Relaxed crystal structures

RhPd2 (I4/mmm), relaxed in r2SCAN:
{"group": "I4/mmm", "cell": {"a": 2.735, "c": 11.808}, "sites": [["Rh", "2a", 0, 0, 0], ["Pd", "4e", 0, 0, 0.3363]]}

RhPd2 (P-3m1), relaxed in r2SCAN:
{"group": "P-3m1", "cell": {"a": 2.745, "c": 6.75}, "sites": [["Rh", "1a", 0, 0, 0], ["Pd", "2d", "1/3", "2/3", 0.3294]]}

BaPd5As2 (Immm), relaxed in r2SCAN:
{"group": "Immm", "cell": {"a": 4.216, "b": 7.186, "c": 9.997}, "sites": [["Ba", "2a", 0, 0, 0], ["Pd", "2d", 0.5, 0, 0.5], ["Pd", "8l", 0, 0.1895, 0.3424], ["As", "4j", 0.5, 0, 0.2603]]}

La2Pd4Zn5 (Fmmm), relaxed in r2SCAN:
{"group": "Fmmm", "cell": {"a": 5.303, "b": 9.528, "c": 16.486}, "sites": [["La", "8i", 0, 0, 0.3547], ["Pd", "16m", 0, 0.1585, 0.1271], ["Zn", "4a", 0, 0, 0], ["Zn", "8e", 0.25, 0.25, 0], ["Zn", "8f", 0.25, 0.25, 0.25]]}

Pd7Ag2 (P-31m), relaxed in r2SCAN:
{"group": "P-31m", "cell": {"a": 4.824, "c": 6.878}, "sites": [["Pd", "1a", 0, 0, 0], ["Pd", "6k", 0.3312, 0, 0.3353], ["Ag", "2c", "1/3", "2/3", 0]]}

BaPd5As2 (I4/mmm), relaxed in r2SCAN:
{"group": "I4/mmm", "cell": {"a": 4.838, "c": 12.793}, "sites": [["Ba", "2a", 0, 0, 0], ["Pd", "2b", 0, 0, 0.5], ["Pd", "8g", 0, 0.5, 0.1436], ["As", "4e", 0, 0, 0.2992]]}

RhPd2 (I4/mmm), relaxed in PBEsol:
{"group": "I4/mmm", "cell": {"a": 2.721, "c": 11.537}, "sites": [["Rh", "2a", 0, 0, 0], ["Pd", "4e", 0, 0, 0.336]]}

RhPd2 (P-3m1), relaxed in PBEsol:
{"group": "P-3m1", "cell": {"a": 2.722, "c": 6.634}, "sites": [["Rh", "1a", 0, 0, 0], ["Pd", "2d", "1/3", "2/3", 0.33]]}
